Relaxed structures from a DFT study of Te on N's site at the I1 stacking fault on (0001) in AlN (P63mc)

They can include metastable forms and reference structures, such as a clean host or a free molecule. Learned potentials proposed many of the starting structures, and made any amorphous part.

A guest at one site (Al132N131Te, charge +1), relaxed in r2SCAN:
264
Lattice="9.3213 -5.3817 0 0 10.7633 0 -1.5536 0.8969 27.4203" pbc="T T T"
N 4.668 -2.694 1.849
N 7.761 -2.687 1.844
N 6.221 -0.004 1.849
N 4.667 2.695 1.844
N 7.761 2.688 1.849
N 0.001 5.39 1.849
N 3.107 5.39 1.849
N 6.208 5.378 1.849
N 1.554 8.065 1.844
N 0.003 0.002 1.89
N 3.104 0.002 1.89
N 1.554 2.687 1.89
Al 6.213 -1.793 2.44
Al 4.681 0.907 2.419
Al 7.768 0.897 2.438
Al -0.019 3.601 2.419
Al 3.126 3.601 2.419
Al 6.216 3.589 2.44
Al 1.554 6.277 2.44
Al 4.661 6.279 2.438
Al 7.747 6.289 2.419
Al -0.002 8.947 2.419
Al 3.109 8.947 2.419
Al 1.554 0.897 2.47
N 6.212 -1.792 4.344
N 4.697 0.912 4.309
N 7.768 0.897 4.34
N -0.031 3.612 4.309
N 3.138 3.612 4.309
N 6.216 3.589 4.344
N 1.554 6.277 4.344
N 4.661 6.279 4.34
N 7.731 6.294 4.309
N -0.005 8.931 4.309
N 3.113 8.931 4.309
N 1.554 0.897 4.456
Al 3.2 -0.053 4.831
Al 1.554 2.799 4.831
Al -0.093 10.71 4.831
Al 7.764 -2.688 4.929
Al 6.228 -0.003 4.93
Al 4.664 2.693 4.929
Al 7.758 2.681 4.93
Al -0.004 5.396 4.93
Al 3.111 5.396 4.93
Al 6.2 5.379 4.93
Al 1.554 8.069 4.929
Al 4.67 8.062 4.93
N 3.18 -0.042 6.704
Al 1.554 0.897 6.7
N 1.554 2.776 6.704
N -0.073 10.721 6.704
N 4.675 -2.696 6.833
N 7.784 -2.7 6.845
N 6.226 -0.01 6.833
N 4.645 2.682 6.845
N 7.753 2.686 6.833
N 0.003 5.397 6.833
N 3.105 5.397 6.833
N 6.202 5.372 6.833
N 1.554 8.091 6.845
Al 3.126 -1.792 7.417
Al 6.226 -1.8 7.431
Al 4.669 0.88 7.417
Al 7.768 0.897 7.419
Al 0.01 3.604 7.417
Al 3.097 3.604 7.417
Al 6.202 3.581 7.431
Al 1.554 6.293 7.431
Al 4.661 6.279 7.419
Al 7.759 6.262 7.417
Al -0.019 8.971 7.417
Te 1.554 0.897 9.18
N 6.234 -1.805 9.346
N 4.76 0.879 9.342
N 7.768 0.897 9.321
N 6.194 3.577 9.346
N -0.034 3.683 9.342
N 3.141 3.683 9.342
N 1.554 6.302 9.346
N 4.661 6.279 9.321
N 7.668 6.261 9.342
N -0.065 8.893 9.342
N 3.172 8.893 9.342
Al 7.783 -2.699 9.949
Al 6.288 -0.02 9.942
Al 7.713 2.637 9.942
Al 4.646 2.682 9.949
Al 6.14 5.362 9.942
Al -0.019 5.456 9.942
Al 3.127 5.456 9.942
Al 4.715 8.019 9.942
Al 1.554 8.09 9.949
Al 3.469 -0.209 10.106
Al 1.554 3.109 10.106
Al -0.362 10.555 10.106
N 4.671 -2.698 11.847
N 6.226 -0.005 11.847
N 7.757 2.684 11.847
N -0.001 5.395 11.847
N 3.108 5.395 11.847
N 6.203 5.377 11.847
N 7.777 -2.695 11.855
N 3.162 -0.031 11.928
N 4.652 2.686 11.855
N 1.554 2.754 11.928
N 1.554 8.083 11.855
N -0.055 10.732 11.928
Al 1.554 0.897 12.428
Al 6.219 -1.796 12.455
Al 4.694 0.907 12.498
Al 7.768 0.897 12.465
Al -0.025 3.612 12.498
Al 3.132 3.612 12.498
Al 6.209 3.585 12.456
Al 1.554 6.284 12.456
Al 4.661 6.279 12.465
Al 7.735 6.288 12.498
Al -0.009 8.936 12.498
Al 3.116 8.936 12.498
N 1.554 0.897 14.344
N 7.757 -4.479 14.384
N 6.211 -1.792 14.36
N 4.672 0.903 14.385
N 7.768 0.897 14.365
N -0.01 3.595 14.384
N 3.118 3.595 14.385
N 6.217 3.59 14.36
N 1.554 6.276 14.36
N 4.661 6.279 14.365
N -0.001 8.958 14.385
N 3.108 8.957 14.385
Al 6.207 -3.58 14.987
Al 1.554 -0.895 14.976
Al 4.661 -0.897 14.982
Al 7.758 -0.893 14.987
Al 0.001 1.794 14.976
Al 3.106 1.794 14.976
Al 6.222 1.801 14.987
Al 1.554 4.486 14.982
Al 4.67 4.488 14.987
Al 7.767 4.485 14.982
Al 0.002 7.166 14.987
Al 3.105 7.166 14.987
N 6.211 -3.584 16.872
N 1.554 -0.895 16.865
N 4.661 -0.897 16.868
N 7.763 -0.895 16.872
N 0.002 1.793 16.864
N 3.105 1.793 16.865
N 6.218 1.797 16.872
N 1.554 4.485 16.868
N 4.665 4.486 16.872
N 7.768 4.485 16.868
N 0.001 7.172 16.872
N 3.106 7.172 16.872
Al 7.768 -4.483 17.461
Al 3.106 -1.794 17.461
Al 6.212 -1.792 17.469
Al 1.553 0.897 17.464
Al 4.661 0.898 17.461
Al 7.768 0.897 17.469
Al -0.001 3.588 17.461
Al 3.108 3.588 17.461
Al 6.217 3.59 17.469
Al 1.553 6.276 17.469
Al 4.661 6.279 17.469
Al 0.001 8.969 17.461
N 7.768 -4.484 19.351
N 3.107 -1.793 19.352
N 6.214 -1.793 19.357
N 1.553 0.897 19.353
N 4.66 0.898 19.352
N 7.768 0.897 19.357
N 0 3.588 19.351
N 3.107 3.588 19.352
N 6.215 3.589 19.357
N 1.553 6.278 19.357
N 4.661 6.279 19.357
N 0 8.97 19.352
Al 6.215 -3.588 19.946
Al 1.553 -0.896 19.944
Al 4.66 -0.896 19.945
Al 7.768 -0.897 19.946
Al 0 1.794 19.945
Al 3.107 1.794 19.944
Al 6.214 1.794 19.946
Al 1.553 4.483 19.945
Al 4.66 4.485 19.947
Al 7.769 4.486 19.945
Al 0 7.177 19.947
Al 3.107 7.176 19.946
N 6.216 -3.588 21.838
N 1.553 -0.896 21.837
N 4.661 -0.897 21.838
N 7.769 -0.898 21.838
N 0 1.794 21.837
N 3.106 1.794 21.837
N 6.214 1.794 21.838
N 1.553 4.484 21.837
N 4.66 4.485 21.839
N 7.769 4.486 21.837
N 0 7.177 21.839
N 3.107 7.176 21.838
Al 7.769 -4.484 22.427
Al 3.106 -1.793 22.424
Al 6.215 -1.794 22.425
Al 1.553 0.898 22.426
Al 4.659 0.898 22.424
Al 7.768 0.896 22.423
Al 0 3.587 22.427
Al 3.106 3.587 22.426
Al 6.215 3.589 22.423
Al 1.554 6.278 22.423
Al 4.662 6.28 22.423
Al 0 8.971 22.426
N 7.77 -4.483 24.322
N 3.105 -1.792 24.318
N 6.216 -1.794 24.321
N 1.552 0.898 24.322
N 4.659 0.899 24.318
N 7.768 0.895 24.317
N 0 3.586 24.322
N 3.105 3.587 24.321
N 6.216 3.589 24.317
N 1.554 6.277 24.317
N 4.662 6.28 24.317
N 0 8.972 24.321
Al 6.216 -3.589 24.905
Al 1.554 -0.894 24.905
Al 4.66 -0.896 24.897
Al 7.77 -0.897 24.905
Al 0 1.794 24.91
Al 3.105 1.793 24.905
Al 6.214 1.794 24.897
Al 1.552 4.484 24.905
Al 4.661 4.485 24.897
Al 7.767 4.487 24.905
Al 0 7.175 24.897
Al 3.107 7.176 24.897
N 6.217 -3.59 26.805
N 1.555 -0.893 26.805
N 4.661 -0.897 26.79
N 7.772 -0.897 26.805
N 0 1.794 26.813
N 3.104 1.791 26.805
N 6.214 1.794 26.791
N 1.55 4.484 26.805
N 4.661 4.485 26.79
N 7.767 4.489 26.805
N 0 7.176 26.79
N 3.107 7.176 26.791
Al 3.112 -1.795 27.374
Al 6.211 -1.792 27.372
Al -1.552 0.898 27.393
Al 1.552 0.898 27.394
Al 4.665 0.894 27.374
Al 7.768 0.902 27.373
Al 0 3.586 27.393
Al 3.11 3.59 27.372
Al 6.21 3.586 27.374
Al 1.553 6.284 27.374
Al 4.657 6.276 27.373
Al 0 8.966 27.372

A guest at one site (Al132N131Te, charge +1), relaxed in r2SCAN:
264
Lattice="9.3213 -5.3817 0 0 10.7633 0 -1.5536 0.8969 27.4203" pbc="T T T"
Te 1.554 2.691 1.709
N 4.661 -2.691 1.849
N 7.768 2.691 1.849
N 7.669 -2.673 1.87
N 3.141 -0.095 1.87
N 6.195 0.011 1.873
N 4.76 2.709 1.87
N 6.234 5.393 1.873
N -0.065 5.458 1.87
N 3.173 5.458 1.87
N 1.554 8.05 1.873
N -0.034 10.668 1.87
Al 7.783 -4.476 2.476
Al 6.14 -1.774 2.469
Al 4.646 0.905 2.476
Al 7.713 0.951 2.469
Al 6.288 3.608 2.469
Al 1.554 6.261 2.476
Al 4.716 6.332 2.469
Al -0.019 8.895 2.469
Al 3.127 8.895 2.469
Al 8.959 -1.585 2.635
Al 1.554 0.478 2.635
Al 3.47 3.797 2.635
N 7.776 -4.48 4.381
N 6.203 -1.789 4.374
N 4.653 0.901 4.381
N 7.758 0.904 4.374
N 6.225 3.593 4.374
N 1.554 6.27 4.381
N 4.671 6.285 4.374
N -0.001 8.957 4.374
N 3.108 8.957 4.374
N 1.554 0.834 4.456
N -0.054 3.619 4.456
N 3.161 3.619 4.456
Al 4.661 -2.691 4.991
Al 7.734 -2.702 5.025
Al 3.134 -0.024 5.025
Al 6.21 0.002 4.984
Al 1.554 2.691 4.954
Al 4.695 2.68 5.025
Al 7.768 2.691 4.991
Al -0.007 5.416 5.025
Al 3.114 5.416 5.025
Al 6.218 5.384 4.984
Al 1.554 8.068 4.984
Al -0.026 10.74 5.025
N 4.661 -2.691 6.88
N 7.756 -2.697 6.901
N 3.119 -0.007 6.901
N 6.216 -0.001 6.877
N 1.554 2.691 6.855
N 4.673 2.684 6.901
N 7.768 2.691 6.88
N 0 5.395 6.901
N 3.108 5.395 6.901
N 6.213 5.381 6.877
N 1.554 8.074 6.877
N -0.012 10.756 6.901
Al 6.209 -1.791 7.49
Al 1.554 0.897 7.472
Al 4.668 0.892 7.497
Al 7.762 0.9 7.49
Al 0.001 3.587 7.472
Al 3.107 3.587 7.472
Al 6.22 3.591 7.49
Al 1.554 6.287 7.497
Al 4.666 6.282 7.49
Al 7.76 6.274 7.497
Al 0 8.963 7.49
Al 3.107 8.963 7.49
N 6.212 -1.792 9.376
N 1.554 0.898 9.364
N 4.663 0.896 9.38
N 7.765 0.898 9.376
N 0.001 3.587 9.363
N 3.106 3.587 9.364
N 6.217 3.59 9.376
N 1.554 6.281 9.38
N 4.664 6.28 9.376
N 7.766 6.277 9.38
N 0.001 8.966 9.376
N 3.107 8.966 9.376
Al 4.661 -2.691 9.974
Al 7.769 -2.689 9.966
Al 0.002 0 9.966
Al 3.106 0 9.966
Al 6.214 0 9.976
Al 1.554 2.691 9.963
Al 4.66 2.692 9.966
Al 7.768 2.691 9.974
Al -0.001 5.38 9.966
Al 3.108 5.38 9.966
Al 6.215 5.382 9.976
Al 1.554 8.072 9.976
N 4.661 -2.691 11.862
N 7.769 -2.69 11.857
N 0.001 0 11.857
N 3.106 0 11.857
N 6.214 0 11.863
N 1.553 2.691 11.854
N 4.66 2.692 11.857
N 7.768 2.69 11.862
N 0 5.38 11.857
N 3.108 5.381 11.857
N 6.214 5.382 11.863
N 1.554 8.072 11.863
Al 7.769 -4.484 12.449
Al 1.553 0.898 12.449
Al 4.659 0.898 12.45
Al 0.001 3.587 12.449
Al 3.106 3.587 12.449
Al 1.553 6.277 12.449
Al 3.107 -1.793 12.452
Al 6.216 -1.794 12.452
Al 7.769 0.896 12.452
Al 6.213 3.587 12.452
Al 4.66 6.278 12.452
Al 0 8.97 12.452
N 7.769 -4.484 14.354
N 3.107 -1.793 14.356
N 6.216 -1.794 14.356
N 1.553 0.898 14.354
N 4.66 0.897 14.355
N 7.769 0.896 14.356
N 0 3.587 14.354
N 3.106 3.587 14.354
N 6.214 3.587 14.356
N 1.553 6.277 14.354
N 4.661 6.279 14.357
N 0 8.969 14.357
Al 6.215 -3.588 14.956
Al 1.554 -0.895 14.954
Al 4.662 -0.897 14.954
Al 7.769 -0.898 14.956
Al 0 1.795 14.956
Al 3.106 1.794 14.955
Al 6.215 1.793 14.954
Al 1.553 4.484 14.956
Al 4.659 4.484 14.954
Al 7.767 4.486 14.954
Al 0.001 7.174 14.956
Al 3.106 7.175 14.954
N 1.554 -0.895 16.847
N 4.663 -0.898 16.847
N 6.216 1.793 16.847
N 4.659 4.483 16.847
N 7.768 4.487 16.847
N 3.105 7.175 16.847
N 6.216 -3.587 16.851
N 7.77 -0.898 16.851
N 0 1.796 16.851
N 3.105 1.795 16.85
N 1.552 4.484 16.851
N 0 7.174 16.851
Al 7.77 -4.484 17.434
Al 3.107 -1.794 17.426
Al 6.216 -1.793 17.434
Al 1.552 0.898 17.434
Al 4.661 0.897 17.426
Al 7.768 0.895 17.434
Al 0 3.588 17.439
Al 3.105 3.589 17.434
Al 6.214 3.588 17.426
Al 1.554 6.276 17.434
Al 4.66 6.278 17.426
Al 0 8.97 17.426
N 7.772 -4.484 19.334
N 3.107 -1.794 19.32
N 6.217 -1.791 19.334
N 1.55 0.898 19.334
N 4.661 0.897 19.319
N 7.767 0.893 19.334
N 0 3.588 19.342
N 3.104 3.591 19.334
N 6.214 3.588 19.32
N 1.555 6.275 19.334
N 4.661 6.279 19.319
N 0 8.969 19.319
Al 4.657 -0.894 19.902
Al 7.769 -0.898 19.922
Al 0 1.796 19.922
Al 3.11 1.792 19.9
Al 6.21 1.796 19.902
Al 1.552 4.484 19.922
Al 4.665 4.488 19.902
Al 7.769 4.48 19.902
Al 0 7.179 19.9
Al 3.112 7.177 19.902
Al 6.211 7.174 19.9
Al 1.553 9.861 19.902
N 4.654 -0.893 21.798
N 7.771 -0.899 21.839
N 0 1.798 21.839
N 3.114 1.79 21.793
N 6.207 1.797 21.798
N 1.55 4.483 21.839
N 4.667 4.489 21.798
N 7.768 4.477 21.798
N 0 7.183 21.793
N 3.114 7.179 21.798
N 6.208 7.172 21.793
N 1.553 9.858 21.798
Al 3.107 -1.794 22.387
Al 6.194 -1.804 22.368
Al 1.573 0.884 22.368
Al 4.662 0.896 22.389
Al 7.766 0.92 22.368
Al 0 3.588 22.419
Al 3.128 3.578 22.368
Al 6.214 3.588 22.387
Al 1.555 6.301 22.368
Al 4.659 6.278 22.389
Al 7.749 6.266 22.368
Al 0 8.971 22.389
N 3.107 -1.794 24.288
N 6.178 -1.809 24.258
N 1.585 0.873 24.258
N 4.663 0.896 24.293
N 7.762 0.936 24.258
N 3.144 3.573 24.258
N 6.214 3.588 24.288
N 1.559 6.317 24.258
N 4.659 6.277 24.292
N 7.737 6.254 24.258
N 0 8.971 24.293
N 0 3.588 24.404
Al 7.675 -0.843 24.779
Al 0 1.687 24.779
Al 1.646 4.538 24.779
Al 4.647 -0.894 24.879
Al 3.111 1.792 24.878
Al 6.205 1.804 24.879
Al 4.675 4.488 24.879
Al 7.763 4.471 24.879
Al 0 7.18 24.878
Al 3.117 7.186 24.879
Al 6.211 7.173 24.878
Al 1.558 9.853 24.879
Al 0 3.588 26.65
N 7.695 -0.855 26.652
N 0 1.709 26.652
N 1.627 4.527 26.652
N 6.23 -3.579 26.793
N 4.649 -0.887 26.781
N 3.091 1.803 26.793
N 6.2 1.799 26.781
N 4.673 4.494 26.781
N 7.77 4.469 26.781
N 0 7.157 26.793
N 3.122 7.181 26.781
N 1.551 9.851 26.781
Al 3.107 -1.794 27.367
Al 6.206 -1.777 27.366
Al 1.543 0.881 27.366
Al 4.649 0.904 27.379
Al 7.749 0.896 27.366
Al 3.116 3.605 27.366
Al 6.214 3.588 27.367
Al 1.573 6.277 27.366
Al 4.673 6.285 27.379
Al 0 8.956 27.379
Al -1.543 11.644 27.366

A guest at one site (Al132N131Te, charge +1), relaxed in r2SCAN:
264
Lattice="9.3213 -5.3817 0 0 10.7633 0 -1.5536 0.8969 27.4203" pbc="T T T"
Al 3.47 -0.209 0.144
Al 1.554 3.11 0.144
Al 8.959 5.173 0.144
N 4.671 -2.697 1.883
N 7.776 -2.695 1.89
N 6.225 -0.005 1.883
N 4.653 2.687 1.89
N 7.758 2.684 1.884
N -0.001 5.394 1.883
N 3.108 5.394 1.883
N 6.203 5.377 1.883
N 1.554 8.082 1.89
N 3.161 -0.031 1.965
N 1.554 2.754 1.965
N -0.054 10.733 1.965
Al 6.218 -1.796 2.493
Al 1.554 0.897 2.463
Al 4.694 0.909 2.534
Al 7.768 0.897 2.5
Al -0.026 3.612 2.534
Al 3.134 3.612 2.534
Al 6.21 3.586 2.493
Al 1.554 6.284 2.493
Al 4.661 6.279 2.501
Al 7.734 6.29 2.534
Al -0.007 8.935 2.534
Al 3.114 8.935 2.534
N 7.756 -4.478 4.409
N 6.213 -1.792 4.386
N 1.554 0.897 4.364
N 4.673 0.904 4.41
N 7.768 0.897 4.389
N -0.012 3.595 4.409
N 3.119 3.595 4.41
N 6.216 3.589 4.386
N 1.554 6.277 4.386
N 4.661 6.279 4.389
N 0 8.956 4.41
N 3.108 8.956 4.41
Al 4.666 -2.693 4.999
Al 7.76 -2.686 5.006
Al 0.001 0.001 4.981
Al 3.107 0.001 4.981
Al 6.22 -0.003 4.999
Al 1.554 2.691 4.981
Al 4.668 2.696 5.006
Al 7.762 2.688 4.999
Al 0 5.388 4.999
Al 3.107 5.388 4.999
Al 6.209 5.379 4.999
Al 1.554 8.064 5.006
N 4.664 -2.691 6.885
N 7.766 -2.689 6.888
N 0.001 0.001 6.872
N 3.106 0.001 6.873
N 6.217 -0.002 6.885
N 1.554 2.69 6.872
N 4.663 2.693 6.889
N 7.765 2.69 6.885
N 0.001 5.385 6.885
N 3.107 5.386 6.885
N 6.212 5.38 6.885
N 1.554 8.07 6.889
Al 7.769 -4.486 7.475
Al 3.108 -1.792 7.475
Al 6.215 -1.794 7.485
Al 1.554 0.897 7.472
Al 4.66 0.896 7.475
Al 7.768 0.897 7.483
Al 0.002 3.588 7.475
Al 3.105 3.588 7.475
Al 6.214 3.588 7.485
Al 1.554 6.279 7.485
Al 4.661 6.279 7.483
Al -0.001 8.971 7.475
N 7.769 -4.485 9.365
N 3.107 -1.792 9.365
N 6.214 -1.793 9.371
N 1.553 0.898 9.363
N 4.66 0.897 9.365
N 7.768 0.897 9.37
N 0.001 3.588 9.365
N 3.106 3.588 9.365
N 6.215 3.588 9.372
N 1.554 6.279 9.372
N 4.661 6.279 9.37
N 0 8.971 9.365
Al 4.66 -2.69 9.96
Al 7.769 -2.691 9.958
Al 0.001 0.001 9.958
Al 3.106 0.001 9.957
Al 6.213 0.001 9.96
Al 1.554 2.691 9.958
Al 4.66 2.691 9.958
Al 7.769 2.692 9.96
Al 0 5.38 9.96
Al 3.108 5.381 9.96
Al 6.216 5.383 9.96
Al 1.553 8.074 9.958
N 3.106 0.001 11.85
N 4.66 -2.689 11.852
N 7.769 -2.691 11.851
N 0 0.001 11.851
N 6.213 0.001 11.852
N 1.554 2.691 11.851
N 4.66 2.692 11.85
N 7.769 2.691 11.852
N 0 5.38 11.852
N 3.108 5.381 11.852
N 6.216 5.383 11.852
N 1.553 8.073 11.85
Al 7.769 -4.484 12.44
Al 3.106 -1.793 12.437
Al 6.215 -1.794 12.439
Al 1.553 0.898 12.44
Al 4.659 0.898 12.437
Al 7.768 0.896 12.438
Al 0 3.587 12.44
Al 3.107 3.588 12.439
Al 6.215 3.589 12.437
Al 1.554 6.278 12.437
Al 4.662 6.28 12.438
Al 0 8.971 12.439
N 7.77 -4.483 14.349
N 3.105 -1.792 14.344
N 6.216 -1.794 14.348
N 1.552 0.898 14.349
N 4.659 0.898 14.344
N 7.768 0.895 14.344
N 0 3.586 14.349
N 3.106 3.587 14.348
N 6.216 3.589 14.344
N 1.554 6.277 14.344
N 4.662 6.28 14.344
N 0 8.972 14.348
Al 6.216 -3.589 14.944
Al 1.554 -0.894 14.945
Al 4.66 -0.896 14.937
Al 7.77 -0.897 14.944
Al 0 1.794 14.949
Al 3.106 1.793 14.945
Al 6.214 1.794 14.937
Al 1.552 4.485 14.944
Al 4.661 4.485 14.937
Al 7.767 4.487 14.944
Al 0 7.175 14.937
Al 3.107 7.176 14.937
N 6.217 -3.59 16.844
N 1.555 -0.893 16.844
N 4.661 -0.897 16.829
N 7.772 -0.897 16.844
N 3.104 1.791 16.844
N 6.214 1.794 16.83
N 1.55 4.484 16.844
N 4.661 4.485 16.829
N 7.767 4.489 16.844
N 0 7.176 16.829
N 3.107 7.176 16.83
N 0 1.794 16.852
Al 7.77 -4.483 17.431
Al 3.112 -1.795 17.412
Al 6.211 -1.792 17.41
Al 1.552 0.898 17.432
Al 4.665 0.894 17.412
Al 7.769 0.902 17.412
Al 0 3.586 17.431
Al 3.11 3.59 17.41
Al 6.21 3.586 17.412
Al 1.553 6.284 17.412
Al 4.657 6.276 17.412
Al 0 8.966 17.41
N 7.771 -4.482 19.348
N 3.114 -1.797 19.307
N 6.208 -1.79 19.303
N 1.55 0.899 19.348
N 4.667 0.893 19.307
N 7.768 0.905 19.307
N 0 3.584 19.348
N 3.114 3.592 19.303
N 6.207 3.585 19.307
N 1.553 6.287 19.307
N 4.654 6.275 19.307
N 0 8.962 19.303
Al 4.659 -0.896 19.898
Al 7.749 -0.883 19.877
Al 0 1.794 19.928
Al 3.128 1.804 19.877
Al 6.214 1.794 19.897
Al 1.573 4.498 19.877
Al 4.662 4.486 19.898
Al 7.766 4.462 19.877
Al 0 7.174 19.898
Al 3.107 7.176 19.897
Al 6.194 7.186 19.877
Al 1.555 9.844 19.878
N 4.659 -0.895 21.802
N 7.737 -0.872 21.767
N 3.144 1.809 21.767
N 6.214 1.794 21.798
N 7.762 4.446 21.767
N 1.585 4.509 21.767
N 4.663 4.486 21.802
N 0 7.174 21.802
N 3.107 7.176 21.798
N 6.178 7.191 21.767
N 1.559 9.828 21.767
N 0 1.794 21.913
Al 1.647 0.844 22.289
Al 0 3.695 22.289
Al 7.675 6.225 22.289
Al 6.211 -1.791 22.387
Al 4.675 0.894 22.388
Al 7.764 0.911 22.388
Al 3.111 3.59 22.387
Al 6.205 3.578 22.388
Al 1.558 6.293 22.388
Al 4.647 6.276 22.388
Al 0 8.966 22.387
Al 3.117 8.959 22.388
N 1.627 0.855 24.162
Al 0 1.794 24.159
N 0 3.673 24.162
N 7.695 6.237 24.162
N 3.122 -1.799 24.291
N 6.23 -1.803 24.302
N 4.673 0.888 24.291
N 7.77 0.913 24.291
N 3.091 3.579 24.302
N 6.2 3.583 24.291
N 1.551 6.294 24.291
N 4.649 6.269 24.291
N 0 8.988 24.302
Al 1.573 -0.895 24.875
Al 4.673 -0.903 24.889
Al 7.778 -0.881 24.875
Al 3.116 1.777 24.875
Al 6.214 1.794 24.877
Al 1.543 4.501 24.875
Al 4.649 4.478 24.889
Al 7.749 4.486 24.875
Al 0 7.19 24.889
Al 3.107 7.176 24.877
Al 6.206 7.159 24.875
Te 0 1.794 26.638
N 4.68 -0.908 26.802
N 7.734 -0.801 26.799
N 3.206 1.776 26.799
N 6.214 1.794 26.778
N 7.702 4.408 26.799
N 4.641 4.474 26.802
N 1.587 4.58 26.799
N 0 7.199 26.802
N 3.107 7.176 26.778
N 6.115 7.158 26.799
N 1.619 9.79 26.799
Al 6.229 -1.802 27.405
Al 4.735 0.877 27.399
Al 7.749 0.972 27.399
Al 6.16 3.534 27.399
Al 3.092 3.58 27.405
Al 4.587 6.259 27.399
Al 1.573 6.353 27.399
Al 3.162 8.916 27.399
Al 0 8.987 27.405
